Relaxed structures from a DFT study of an O vacancy near the interface of amorphous Al2O3 on amorphous SiO2

They can include metastable forms and reference structures, such as a clean host or a free molecule. Learned potentials proposed many of the starting structures, and made any amorphous part.

A periodic cell (Al52O147Si35, charge +2), relaxed in r2SCAN:
234
Lattice="11 0 0 0 11 0 0 0 24.3453" pbc="T T T"
Al 5.354 1.074 0.018
Al 2.363 8.508 0.033
Al 2.449 2.934 0.117
O 2.871 6.407 0.203
Si 7.087 7.493 0.233
O 0.969 1.979 0.31
O 4.159 8.832 0.267
O 4.058 2.212 0.436
Si 8.863 5.248 0.417
Al 5.961 4.89 0.578
O 2.331 10.389 0.571
Al 0.799 0.26 0.792
Al 10.453 2.875 0.816
O 9.375 1.598 1.149
O 7.614 4.423 1.128
O 6.029 6.618 1.165
Al 9.825 7.868 1.196
O 8.056 8.395 1.219
O 5.142 0.268 1.646
O 9.502 6.14 1.646
Al 3.804 10.116 1.569
O 2.592 3.688 1.746
O 1.843 8.086 1.677
Al 2.351 6.405 1.922
Al 4.145 2.971 2.134
O 5.392 4.16 2.057
O 10.872 3.596 2.38
O 0.583 10.932 2.535
Al 8.467 1.321 2.557
O 10.483 8.594 2.593
Al 7.375 9.151 2.811
O 7.453 10.892 2.772
O 1.159 5.591 2.914
Al 5.4 6.844 2.911
O 5.761 8.533 2.935
Al 1.219 9.259 2.872
Al 7.086 4.165 2.986
Al 10.283 5.213 2.968
O 7.038 2.326 3.071
O 3.046 9.954 3.146
Al 5.887 0.907 3.228
Al 1.483 3.733 3.163
O 3.652 6.506 3.173
O 4.363 2.018 3.597
O 8.717 4.439 3.675
Al 0.266 0.946 3.94
O 1.604 2.059 3.898
O 6.318 5.666 3.929
O 9.542 1.407 3.959
O 8.338 8.428 4.073
O 10.134 6.313 4.325
Al 10.149 8.044 4.312
O 2.726 4.123 4.412
O 0.929 8.619 4.504
Al 2.993 5.807 4.746
Al 3.813 10.351 4.668
O 5.5 10.891 4.669
Al 3.102 2.392 4.969
Al 9.07 5.237 5.323
Al 9.324 2.412 5.401
O 10.811 3.311 5.438
O 0.182 10.952 5.464
O 2.936 0.588 5.601
O 3.498 8.865 5.603
O 4.346 5.756 5.827
Al 6.163 5.982 5.765
Al 7.819 8.261 5.779
O 7.955 6.438 6.025
Al 1.816 8.386 5.953
O 8.292 3.694 6.05
O 1.931 6.64 6.079
O 6.04 7.775 6.149
O 7.894 10.073 6.11
Al 6.43 0.08 6.228
O 9.782 8.397 6.172
Al 9.624 10.445 6.415
Al 1.534 0.202 6.582
O 6.466 1.713 6.65
O 9.388 1.257 6.723
O 3.442 3.016 6.689
O 10.236 5.508 6.715
Al 4.66 8.569 6.874
Al 10.89 3.949 7.033
O 6.033 4.649 7.059
Al 7.043 3.214 7.171
Al 4.264 4.593 7.26
O 5.521 10.042 7.272
O 1.618 9.56 7.35
Al 9.726 6.942 7.58
O 1.188 1.47 7.744
O 1.448 4.27 7.71
Al 1.744 5.988 7.755
Al 2.43 2.851 8.245
O 10.025 10.501 8.17
Al 10.382 1.333 8.289
O 3.427 5.902 8.332
O 10.034 3.128 8.379
O 0.387 6.985 8.444
O 8.658 8.131 8.496
O 3.912 8.778 8.526
O 8.662 5.709 8.778
O 7.279 3.316 8.997
O 4.15 3.649 9.003
Al 2.333 9.407 9.006
Al 5.611 9.611 9.002
Al 8.825 9.726 9.187
O 7.213 10.414 9.349
Al 8.908 4.063 9.368
Al 7.676 7.007 9.421
O 6.141 7.922 9.643
O 4.933 0.077 9.795
Al 5.736 3.649 9.855
O 1.829 2.747 9.954
Al 3.612 5.356 10.103
O 2.295 10.861 10.057
O 10.638 1.061 10.159
Al 0.588 6.887 10.216
O 1.663 5.462 10.263
O 1.8 8.23 10.292
O 5.514 5.283 10.438
Al 6.537 0.613 10.57
Al 1.354 1.254 10.718
O 9.408 9.841 10.808
O 9.706 4.114 10.933
O 8.131 1.184 11.064
O 5.818 2.392 11.15
O 3.903 6.889 11.117
Si 9.508 0.376 11.214
O 7.693 6.724 11.161
Al 5.764 6.96 11.214
O 10.239 7.23 11.2
Al 3.879 10.786 11.156
Al 1.44 3.955 11.307
Si 2.808 7.979 11.613
O 3.26 4.136 11.715
O 3.518 9.325 11.982
O 5.659 10.894 12.041
O 3.063 1.02 12.164
O 0.874 2.284 12.208
Si 8.974 7.044 12.161
O 7.53 3.942 12.334
Si 9.12 4.25 12.436
Si 6.379 2.91 12.634
O 10.101 0.546 12.708
O 0.879 4.849 12.729
O 1.838 7.36 12.729
O 5.894 7.725 12.805
O 9.207 5.724 13.075
O 8.472 8.207 13.183
Si 10.705 1.92 13.313
Si 3.66 4.149 13.287
O 9.685 3.139 13.447
O 5.225 3.777 13.393
Si 5.997 0.176 13.587
Si 3.448 1.415 13.627
O 6.728 1.634 13.598
Si 1.588 5.992 13.576
Si 6.971 8.327 13.82
O 3.089 5.444 14.039
O 2.99 2.829 14.119
O 6.725 9.92 14.239
O 4.521 0.513 14.349
O 0.115 1.562 14.825
O 0.7 6.413 14.829
O 6.926 7.57 15.265
Si 10.906 1.035 16.331
Si 0.068 6.431 16.28
O 10.529 10.462 16.334
O 9.932 5.306 16.526
O 10.396 7.886 16.54
Si 6.69 7.292 16.808
O 1.415 1.173 16.896
O 5.257 6.686 17.153
O 9.797 1.788 17.274
O 1.213 6.189 17.373
Si 10.612 9.233 17.363
O 7.748 6.327 17.488
O 6.829 8.733 17.663
O 1.523 3.594 17.78
Si 8.98 5.373 17.837
O 3.224 8.073 17.822
Si 1.797 2.062 18.178
O 8.461 3.884 18.163
Si 4.15 6.822 18.308
O 0.89 9.228 18.314
Si 1.8 5.071 18.367
O 9.335 9.429 18.405
Si 8.853 2.353 18.484
O 3.369 5.411 18.456
O 7.488 1.435 18.636
O 3.328 1.895 18.641
Si 7.805 9.441 18.654
Si 2.369 8.948 18.881
O 9.746 6.118 19.069
O 3.11 10.34 19.148
O 0.899 1.424 19.371
Si 3.588 0.743 19.761
O 1.057 5.125 19.794
O 4.72 7.172 19.8
O 5.168 0.707 19.901
O 7.262 10.217 19.895
Si 6.745 0.808 19.957
O 9.511 2.298 19.953
O 2.349 8.086 20.254
Si 10.659 5.704 20.366
Si 1.1 1.341 20.987
Si 3.674 7.523 21.026
O 2.717 1.078 21.121
O 9.757 4.622 21.14
O 7.075 1.545 21.311
Si 9.956 3.056 21.332
O 0.013 6.812 21.429
O 0.532 2.736 21.587
O 0.171 0.241 21.694
O 3.346 6.243 21.923
O 4.345 8.685 21.925
O 10.019 9.009 22.042
O 9.052 2.561 22.563
Si 0.058 7.894 22.609
O 8.603 0.041 22.744
Si 7.865 1.476 22.736
Si 10.118 10.476 22.687
O 1.561 8.413 22.877
O 5.156 10.806 23.214
O 2.458 4.129 23.256
Si 3.405 5.418 23.315
Si 5.043 9.23 23.258
O 6.438 8.426 23.468
O 4.942 4.969 23.58
O 6.853 1.816 23.933
O 7.977 6.316 23.866
O 10.508 7.418 24.045
O 9.981 4.282 24.224
O 10.685 10.368 24.183

A periodic cell (Al52O147Si35, charge +2), relaxed in r2SCAN:
234
Lattice="11 0 0 0 11 0 0 0 24.3453" pbc="T T T"
Al 2.389 8.407 0.022
Al 5.334 0.989 0.141
Al 2.508 2.918 0.135
O 2.875 6.337 0.171
Si 7.141 7.422 0.217
O 4.198 8.69 0.339
O 1.06 1.955 0.358
Si 8.916 5.16 0.396
O 4.078 2.171 0.514
Al 6.017 4.819 0.57
O 2.39 10.283 0.584
Al 0.893 0.216 0.739
Al 10.533 2.822 0.825
O 9.446 1.554 1.139
O 7.669 4.35 1.125
O 6.085 6.549 1.151
Al 9.858 7.765 1.205
O 8.102 8.32 1.216
O 9.549 6.045 1.64
Al 3.843 9.983 1.608
O 5.126 0.182 1.74
O 1.867 7.993 1.675
O 2.646 3.744 1.75
Al 2.389 6.308 1.905
O 5.451 4.13 2.074
Al 4.178 2.977 2.173
O 10.931 3.563 2.381
Al 8.506 1.279 2.524
O 0.624 10.874 2.484
O 10.515 8.546 2.571
Al 7.408 9.111 2.787
Al 1.256 9.198 2.845
O 7.493 10.852 2.754
Al 5.448 6.789 2.879
O 5.795 8.483 2.913
Al 7.142 4.118 2.982
Al 10.33 5.161 2.984
O 1.206 5.558 2.977
O 7.093 2.283 3.093
O 3.704 6.445 3.14
Al 5.932 0.871 3.242
Al 1.526 3.7 3.182
O 3.057 9.873 3.173
O 4.425 2.008 3.62
O 8.774 4.367 3.696
Al 0.325 0.896 3.886
O 9.605 1.375 3.925
O 1.666 2.012 3.874
O 6.39 5.643 3.917
O 8.375 8.421 4.065
O 10.139 6.3 4.3
Al 10.183 8.027 4.297
O 2.783 4.082 4.419
O 0.956 8.594 4.495
Al 3.026 5.781 4.715
Al 3.854 10.319 4.663
O 5.543 10.848 4.671
Al 3.167 2.36 4.963
Al 9.392 2.435 5.329
Al 9.107 5.236 5.323
O 10.886 3.333 5.395
O 0.247 10.934 5.437
O 2.999 0.57 5.601
O 3.543 8.85 5.619
Al 6.211 5.984 5.736
O 4.392 5.747 5.792
Al 7.868 8.258 5.769
Al 1.856 8.377 5.94
O 7.999 6.437 6.024
O 8.379 3.692 6.067
O 1.98 6.63 6.053
O 6.088 7.773 6.139
O 7.952 10.074 6.098
Al 6.48 0.065 6.214
O 9.829 8.386 6.159
Al 9.677 10.467 6.371
Al 1.588 0.188 6.565
O 6.516 1.705 6.604
O 9.464 1.284 6.672
O 3.528 3.002 6.679
O 10.3 5.519 6.694
Al 4.718 8.567 6.876
Al 10.948 3.959 7
O 6.094 4.647 7.019
Al 7.092 3.204 7.126
Al 4.334 4.598 7.228
O 5.59 10.032 7.279
O 1.686 9.558 7.357
Al 9.799 6.95 7.554
O 1.256 1.474 7.714
O 1.518 4.279 7.663
Al 1.816 5.994 7.724
O 10.089 10.519 8.122
Al 10.445 1.348 8.237
Al 2.498 2.862 8.185
O 3.504 5.924 8.3
O 10.12 3.143 8.377
O 0.468 6.999 8.419
O 8.745 8.119 8.493
O 3.994 8.772 8.539
O 8.741 5.703 8.764
O 7.334 3.306 8.938
O 4.242 3.687 8.988
Al 2.428 9.428 9.008
Al 5.693 9.596 9.005
Al 8.924 9.717 9.15
Al 8.94 4.05 9.334
O 7.314 10.386 9.329
Al 7.766 6.998 9.421
O 6.235 7.915 9.659
O 5.043 0.069 9.801
Al 5.822 3.653 9.825
O 1.943 2.792 9.89
O 10.748 1.062 10.098
Al 3.723 5.398 10.065
O 2.408 10.887 10.06
O 1.754 5.487 10.234
Al 0.684 6.915 10.184
O 1.885 8.256 10.299
Al 6.664 0.571 10.549
O 5.612 5.28 10.452
Al 1.465 1.289 10.617
O 9.555 9.819 10.757
O 8.263 1.152 11.031
O 9.501 4.03 10.982
O 6.026 2.385 11.1
O 3.999 6.92 11.106
Si 9.644 0.354 11.156
O 7.794 6.694 11.158
Al 5.868 6.96 11.233
O 10.347 7.18 11.199
Al 3.998 10.838 11.188
Al 1.577 3.985 11.254
Si 2.906 8.011 11.618
O 3.369 4.194 11.71
O 3.599 9.365 11.99
O 5.813 10.86 12.032
O 3.363 1.19 12.122
O 0.983 2.334 12.078
Si 9.077 7.011 12.154
Si 9.079 4.219 12.519
O 10.268 0.54 12.644
Si 6.498 2.757 12.632
O 7.457 4.002 12.69
O 1.034 4.842 12.725
O 1.945 7.386 12.747
O 6.017 7.668 12.842
O 9.306 5.699 13.088
Si 10.857 1.938 13.181
O 8.595 8.194 13.152
Si 3.525 4.116 13.315
O 5.004 3.144 13.364
O 9.796 3.096 13.449
Si 3.877 1.715 13.531
Si 6.135 0.119 13.591
O 6.981 1.524 13.557
Si 1.643 6.035 13.595
Si 7.109 8.283 13.846
O 2.847 2.818 14.11
O 3.16 5.466 14.085
O 6.847 9.871 14.241
O 4.709 0.599 14.326
O 0.46 1.515 14.648
O 0.675 6.435 14.794
O 7.133 7.576 15.295
Si 0.633 0.734 15.971
Si 10.975 6.473 16.236
O 10.916 10.398 16.27
O 9.824 5.354 16.45
O 10.295 7.936 16.479
O 1.714 1.29 16.928
Si 6.909 7.726 16.885
O 5.42 7.212 17.227
O 1.15 6.269 17.309
O 7.137 9.31 17.333
Si 10.582 9.206 17.412
O 7.806 6.596 17.615
O 8.265 1.043 17.704
O 1.756 3.74 17.668
Si 8.877 5.409 17.789
O 3.277 8.338 17.917
O 8.278 3.882 17.972
Si 7.948 10.46 18.198
Si 1.883 2.265 18.256
Si 1.886 5.239 18.292
O 3.436 5.686 18.294
Si 4.258 7.096 18.309
O 9.407 9.78 18.312
O 0.789 8.953 18.392
Si 8.06 2.412 18.66
O 3.319 1.974 18.901
O 9.807 5.984 18.988
Si 2.265 8.974 18.997
O 6.543 2.186 19.216
O 0.737 1.777 19.288
O 2.606 10.51 19.264
O 7.219 10.668 19.626
O 1.146 5.169 19.733
O 4.768 7.258 19.849
O 9.061 2.354 19.949
Si 3.325 0.749 19.987
Si 6.323 0.902 20.21
O 4.818 0.364 20.294
Si 10.701 5.683 20.312
O 2.369 8.069 20.323
Si 0.786 1.382 20.897
O 9.74 4.661 21.098
Si 3.704 7.5 21.064
O 2.376 1.197 21.238
O 10.952 0.074 21.285
Si 9.579 3.101 21.317
O 0.015 6.816 21.373
O 6.635 1.356 21.691
O 0.071 2.576 21.699
O 3.398 6.171 21.9
O 4.308 8.636 22.031
O 9.912 8.941 22.128
O 8.551 2.83 22.52
Si 0.03 7.855 22.603
Si 10.092 10.478 22.552
O 8.664 0.202 22.733
Si 7.712 1.492 22.879
O 1.536 8.364 22.886
O 2.498 4.056 23.221
Si 3.439 5.35 23.292
Si 5.059 9.151 23.337
O 5.115 10.725 23.357
O 6.477 8.372 23.479
O 4.968 4.894 23.594
O 8.023 6.236 23.856
O 10.529 7.335 24.048
O 10.839 10.497 23.963
O 6.878 1.698 24.237
O 10.04 4.196 24.202

A periodic cell (Al52O147Si35, charge +2), relaxed in r2SCAN:
234
Lattice="11 0 0 0 11 0 0 0 24.3453" pbc="T T T"
Al 2.385 8.395 0.023
Al 5.327 0.988 0.141
Al 2.502 2.92 0.133
O 2.867 6.338 0.171
Si 7.13 7.418 0.217
O 4.194 8.686 0.34
O 1.055 1.953 0.351
Si 8.906 5.156 0.394
O 4.071 2.171 0.513
Al 6.007 4.819 0.571
O 2.387 10.277 0.579
Al 0.892 0.212 0.73
Al 10.525 2.818 0.817
O 9.434 1.552 1.124
O 7.66 4.346 1.125
O 6.076 6.548 1.155
Al 9.845 7.762 1.207
O 8.09 8.318 1.217
O 9.54 6.04 1.637
Al 3.836 9.979 1.607
O 5.119 0.178 1.738
O 2.638 3.742 1.749
O 1.863 7.987 1.677
Al 2.383 6.301 1.91
O 5.443 4.131 2.075
Al 4.17 2.977 2.173
O 10.922 3.554 2.374
Al 8.498 1.275 2.512
O 0.619 10.868 2.473
O 10.506 8.545 2.57
O 7.486 10.849 2.748
Al 7.399 9.108 2.79
Al 1.249 9.193 2.842
Al 5.445 6.784 2.889
O 5.786 8.481 2.922
Al 7.136 4.115 2.983
Al 10.323 5.153 2.98
O 1.192 5.549 2.967
O 7.087 2.279 3.09
O 3.7 6.435 3.148
Al 5.926 0.869 3.239
Al 1.514 3.694 3.182
O 3.054 9.87 3.173
O 4.419 2.003 3.615
O 8.77 4.354 3.696
Al 0.318 0.887 3.874
O 9.601 1.373 3.908
O 1.659 2.003 3.87
O 6.394 5.638 3.922
O 8.366 8.415 4.065
O 10.128 6.295 4.294
Al 10.176 8.022 4.295
O 2.775 4.071 4.414
O 0.954 8.576 4.488
Al 3.04 5.761 4.728
Al 3.859 10.31 4.662
O 5.543 10.862 4.68
Al 3.163 2.349 4.957
Al 9.386 2.441 5.305
Al 9.105 5.232 5.323
O 10.877 3.349 5.367
O 0.24 10.919 5.419
O 2.994 0.558 5.595
O 3.551 8.838 5.614
Al 6.221 5.967 5.75
O 4.41 5.707 5.793
Al 7.862 8.254 5.771
Al 1.864 8.355 5.924
O 8.002 6.433 6.033
O 8.376 3.688 6.066
O 1.994 6.613 6.054
O 6.085 7.759 6.142
O 7.945 10.072 6.093
Al 6.482 0.078 6.226
O 9.823 8.387 6.154
Al 9.672 10.457 6.359
Al 1.579 0.169 6.549
O 9.466 1.279 6.642
O 6.53 1.704 6.671
O 3.535 2.985 6.67
O 10.293 5.519 6.693
Al 4.721 8.559 6.88
Al 10.949 3.96 6.977
O 6.117 4.642 7.053
Al 7.128 3.205 7.174
Al 4.352 4.577 7.242
O 1.674 9.534 7.33
O 5.595 10.026 7.273
O 1.522 4.268 7.638
Al 9.796 6.952 7.557
O 1.244 1.456 7.698
Al 1.823 5.982 7.736
O 10.072 10.519 8.114
Al 10.429 1.344 8.212
Al 2.493 2.847 8.159
O 10.12 3.135 8.346
O 3.514 5.916 8.294
O 0.466 6.998 8.408
O 8.729 8.124 8.49
O 3.995 8.772 8.538
O 8.771 5.705 8.804
O 7.385 3.316 9
O 4.263 3.681 8.976
Al 2.406 9.39 8.974
Al 5.704 9.617 9
Al 8.901 9.728 9.148
O 7.304 10.437 9.34
Al 9.018 4.056 9.378
Al 7.768 6.996 9.438
O 6.246 7.944 9.666
O 5.025 0.096 9.773
Al 5.836 3.678 9.836
O 1.941 2.775 9.857
O 2.381 10.861 9.998
O 10.704 1.072 10.093
Al 3.725 5.383 10.061
O 1.753 5.481 10.196
Al 0.664 6.896 10.176
O 1.872 8.235 10.276
O 5.62 5.316 10.418
Al 6.624 0.633 10.564
Al 1.439 1.27 10.555
O 9.525 9.833 10.758
O 9.833 4.05 10.95
O 8.222 1.16 11.104
O 3.988 6.907 11.115
Al 3.962 10.79 11.118
Si 9.607 0.364 11.168
O 5.935 2.443 11.152
Al 1.558 3.98 11.225
O 7.78 6.69 11.178
Al 5.858 6.985 11.23
O 10.32 7.204 11.173
Si 2.877 7.988 11.603
O 3.358 4.179 11.665
O 1.028 2.305 12.048
O 3.568 9.348 11.967
O 5.732 10.918 12.02
O 3.194 1.067 12.088
Si 9.073 7.013 12.159
O 7.74 3.86 12.431
Si 9.316 4.208 12.481
O 10.266 0.538 12.649
Si 6.468 2.968 12.643
O 0.964 4.846 12.664
O 1.894 7.372 12.714
O 6.005 7.771 12.805
O 9.351 5.701 13.077
Si 10.94 1.898 13.165
Si 3.774 4.224 13.236
O 8.595 8.199 13.159
O 5.362 3.963 13.313
Si 3.584 1.436 13.547
O 9.96 3.103 13.509
Si 6.057 0.186 13.57
O 6.691 1.687 13.63
Si 1.615 6 13.552
Si 7.1 8.364 13.816
O 3.121 5.464 14.017
O 3.19 2.861 14.056
O 6.877 9.978 14.178
O 4.549 0.452 14.319
O 0.728 1.392 14.54
O 0.665 6.402 14.773
O 7.077 7.674 15.272
Si 0.698 0.709 15.946
Si 10.968 6.477 16.21
O 10.918 10.412 16.243
O 9.811 5.368 16.447
O 10.301 7.952 16.445
O 1.721 1.31 16.931
Si 6.879 7.773 16.867
O 5.402 7.236 17.227
O 1.135 6.288 17.296
O 7.098 9.354 17.329
Si 10.568 9.215 17.389
O 7.8 6.643 17.569
O 8.239 1.079 17.692
O 1.747 3.756 17.661
Si 8.854 5.444 17.776
O 3.257 8.358 17.916
O 8.246 3.921 17.974
Si 7.929 10.495 18.184
Si 1.876 2.289 18.265
Si 1.867 5.259 18.281
O 3.416 5.707 18.293
Si 4.239 7.116 18.307
O 9.386 9.805 18.267
O 0.77 8.977 18.381
Si 8.035 2.446 18.654
O 3.31 1.992 18.909
O 9.773 6.022 18.984
Si 2.244 8.991 18.997
O 6.523 2.21 19.219
O 0.726 1.796 19.286
O 2.587 10.528 19.264
O 7.219 10.696 19.623
O 1.115 5.184 19.716
O 4.747 7.275 19.847
O 9.044 2.376 19.936
Si 3.313 0.762 19.99
Si 6.311 0.921 20.209
O 4.807 0.372 20.287
Si 10.674 5.704 20.301
O 2.348 8.084 20.321
Si 0.771 1.398 20.895
O 9.717 4.677 21.085
Si 3.683 7.511 21.064
O 2.361 1.212 21.238
O 10.939 0.087 21.272
Si 9.56 3.117 21.308
O 0 6.826 21.37
O 6.616 1.367 21.693
O 0.052 2.591 21.692
O 3.384 6.178 21.898
O 4.29 8.642 22.033
O 9.905 8.951 22.12
O 8.532 2.844 22.511
Si 10.082 10.489 22.543
Si 0.017 7.864 22.603
O 8.655 0.216 22.722
Si 7.7 1.502 22.876
O 1.527 8.361 22.889
O 2.493 4.057 23.218
Si 3.431 5.353 23.289
Si 5.051 9.15 23.337
O 5.113 10.723 23.357
O 6.467 8.365 23.474
O 4.961 4.901 23.592
O 8.01 6.232 23.856
O 10.835 10.508 23.949
O 10.509 7.345 24.044
O 6.869 1.702 24.236
O 10.029 4.194 24.196

A periodic cell (Al52O147Si35, charge +1, net moment 1 μB), relaxed in r2SCAN:
234
Lattice="11 0 0 0 11 0 0 0 24.3453" pbc="T T T"
Al 2.374 8.452 0.023
Al 5.375 1.029 0.108
Al 2.495 2.915 0.122
O 2.879 6.359 0.2
Si 7.124 7.455 0.233
O 1.027 1.971 0.327
O 4.174 8.761 0.312
Si 8.889 5.194 0.414
O 4.09 2.19 0.48
Al 5.986 4.853 0.582
O 2.341 10.331 0.573
Al 0.817 0.237 0.72
Al 10.507 2.838 0.813
O 7.638 4.381 1.133
O 9.469 1.533 1.165
O 6.064 6.581 1.166
Al 9.854 7.78 1.216
O 8.098 8.345 1.229
Al 3.806 10.064 1.574
O 5.129 0.222 1.717
O 9.515 6.07 1.665
O 1.872 8.041 1.683
O 2.628 3.699 1.753
Al 2.377 6.359 1.919
O 5.424 4.147 2.078
Al 4.172 2.968 2.156
O 10.91 3.57 2.381
Al 8.5 1.293 2.539
O 0.595 10.898 2.484
O 10.516 8.556 2.584
Al 7.412 9.125 2.805
O 7.486 10.868 2.767
O 1.189 5.567 2.942
Al 5.432 6.812 2.899
O 5.805 8.496 2.949
Al 1.248 9.233 2.852
Al 7.122 4.139 2.989
Al 10.315 5.171 2.985
O 7.079 2.301 3.082
Al 5.923 0.886 3.24
Al 1.514 3.711 3.173
O 3.685 6.475 3.166
O 3.054 9.924 3.159
O 4.408 2.017 3.619
O 8.754 4.395 3.699
Al 0.305 0.914 3.894
O 9.585 1.394 3.95
O 1.644 2.03 3.892
O 6.364 5.652 3.925
O 8.385 8.433 4.076
O 10.154 6.303 4.315
Al 10.189 8.033 4.312
O 2.757 4.106 4.423
O 0.964 8.611 4.503
Al 3.02 5.797 4.742
Al 3.847 10.339 4.661
O 5.537 10.866 4.673
Al 3.15 2.381 4.97
Al 9.11 5.242 5.335
Al 9.385 2.438 5.366
O 10.864 3.358 5.411
O 0.236 10.947 5.444
O 2.99 0.585 5.603
O 3.542 8.869 5.618
Al 6.204 5.995 5.747
O 4.384 5.762 5.813
Al 7.87 8.265 5.779
O 7.989 6.443 6.012
Al 1.857 8.395 5.957
O 8.366 3.703 6.074
O 1.976 6.649 6.083
O 7.952 10.084 6.102
Al 6.48 0.076 6.216
O 6.085 7.786 6.154
O 9.829 8.391 6.175
Al 9.675 10.477 6.398
Al 1.58 0.206 6.572
O 6.519 1.718 6.592
O 9.464 1.292 6.704
O 3.517 3.017 6.683
O 10.289 5.533 6.715
Al 4.714 8.589 6.884
Al 10.947 3.975 7.02
O 6.086 4.656 7.022
Al 7.081 3.215 7.135
Al 4.327 4.607 7.25
O 5.592 10.051 7.287
O 1.684 9.578 7.366
Al 9.799 6.964 7.586
O 1.251 1.496 7.713
O 1.519 4.293 7.676
Al 1.815 6.008 7.766
O 10.093 10.527 8.144
Al 2.495 2.871 8.21
Al 10.454 1.361 8.276
O 3.504 5.928 8.327
O 10.112 3.161 8.39
O 0.46 7.014 8.445
O 8.745 8.142 8.514
O 3.985 8.794 8.54
O 8.717 5.724 8.762
O 7.322 3.318 8.942
O 4.241 3.681 8.989
Al 2.422 9.453 9.028
Al 5.691 9.616 9.019
Al 8.929 9.737 9.186
Al 8.925 4.071 9.339
O 7.312 10.398 9.345
Al 7.755 7.022 9.437
O 6.221 7.931 9.668
O 5.043 0.091 9.807
Al 5.814 3.66 9.843
O 1.936 2.802 9.91
O 10.763 1.077 10.117
Al 3.709 5.4 10.101
O 2.406 10.911 10.072
O 1.737 5.498 10.239
Al 0.675 6.933 10.217
O 1.882 8.271 10.311
O 5.601 5.289 10.46
Al 6.668 0.59 10.568
Al 1.475 1.313 10.69
O 9.559 9.849 10.787
O 8.271 1.173 11.031
O 9.474 4.077 10.979
O 6.017 2.392 11.109
O 3.991 6.929 11.119
Si 9.658 0.387 11.193
O 7.78 6.718 11.169
O 10.326 7.205 11.212
Al 4.001 10.861 11.2
Al 1.55 3.998 11.284
Al 5.86 6.971 11.253
Si 2.905 8.027 11.633
O 3.358 4.211 11.708
O 3.62 9.374 11.977
O 5.804 10.883 12.041
O 3.321 1.193 12.137
O 0.955 2.381 12.104
Si 9.061 7.029 12.177
Si 9.051 4.233 12.523
O 10.288 0.571 12.666
Si 6.472 2.772 12.652
O 7.421 4.028 12.678
O 1.028 4.891 12.735
O 1.944 7.411 12.76
O 6.005 7.668 12.866
O 9.282 5.713 13.097
O 8.573 8.205 13.176
Si 10.86 1.967 13.271
Si 3.534 4.124 13.316
O 4.984 3.148 13.373
O 9.751 3.11 13.431
Si 6.125 0.139 13.606
O 6.974 1.54 13.564
Si 3.801 1.691 13.577
Si 1.656 6.06 13.622
Si 7.09 8.29 13.88
O 2.821 2.854 14.113
O 3.184 5.487 14.071
O 4.701 0.609 14.335
O 6.825 9.881 14.251
O 0.405 1.63 14.732
O 0.719 6.457 14.838
O 7.106 7.591 15.331
Si 1.14 0.468 15.595
Si 0.017 6.503 16.287
O 0.057 10.475 16.252
O 9.81 5.434 16.453
O 10.421 7.984 16.547
O 2.007 1.203 16.732
Si 6.883 7.725 16.931
O 5.415 7.121 17.252
O 1.158 6.154 17.355
O 7.07 9.31 17.377
Si 10.67 9.355 17.364
O 8.176 1.069 17.639
O 1.633 3.59 17.703
O 7.83 6.646 17.672
Si 8.883 5.433 17.798
O 3.14 8.053 17.83
O 8.257 3.914 17.922
Si 1.88 2.053 18.096
O 9.401 9.839 18.214
Si 7.934 10.491 18.163
Si 1.869 5.074 18.306
O 3.447 5.472 18.287
Si 4.211 6.917 18.281
O 0.808 9.13 18.463
Si 8.049 2.436 18.59
O 3.267 1.936 18.923
Si 2.32 8.922 18.906
O 9.805 5.912 19.046
O 3.046 10.344 19.008
O 0.736 1.369 19.052
O 6.544 2.254 19.196
O 7.225 10.727 19.613
O 1.163 5.097 19.77
O 4.698 7.174 19.821
Si 3.38 0.637 19.894
O 9.081 2.356 19.861
Si 6.361 0.984 20.207
O 2.365 8.132 20.319
O 4.856 0.506 20.429
Si 10.72 5.597 20.351
Si 0.745 1.158 20.685
Si 3.678 7.517 21.045
O 2.278 0.785 21.09
Si 9.722 2.985 21.227
O 9.771 4.574 21.169
O 10.695 0.085 21.254
O 0.282 2.548 21.353
O 0.053 6.72 21.429
O 6.777 1.485 21.655
O 3.36 6.218 21.93
O 4.345 8.647 21.99
O 9.91 8.846 22.131
O 8.935 2.502 22.551
Si 0.05 7.798 22.616
Si 9.987 10.391 22.552
O 8.49 10.941 22.835
Si 7.797 1.398 22.885
O 1.54 8.362 22.887
O 2.481 4.085 23.241
Si 3.421 5.38 23.304
Si 5.057 9.189 23.305
O 5.144 10.764 23.328
O 6.463 8.4 23.495
O 4.954 4.926 23.596
O 8.009 6.273 23.872
O 10.798 10.486 23.931
O 10.566 7.317 24.087
O 6.929 1.727 24.209
O 9.998 4.221 24.219
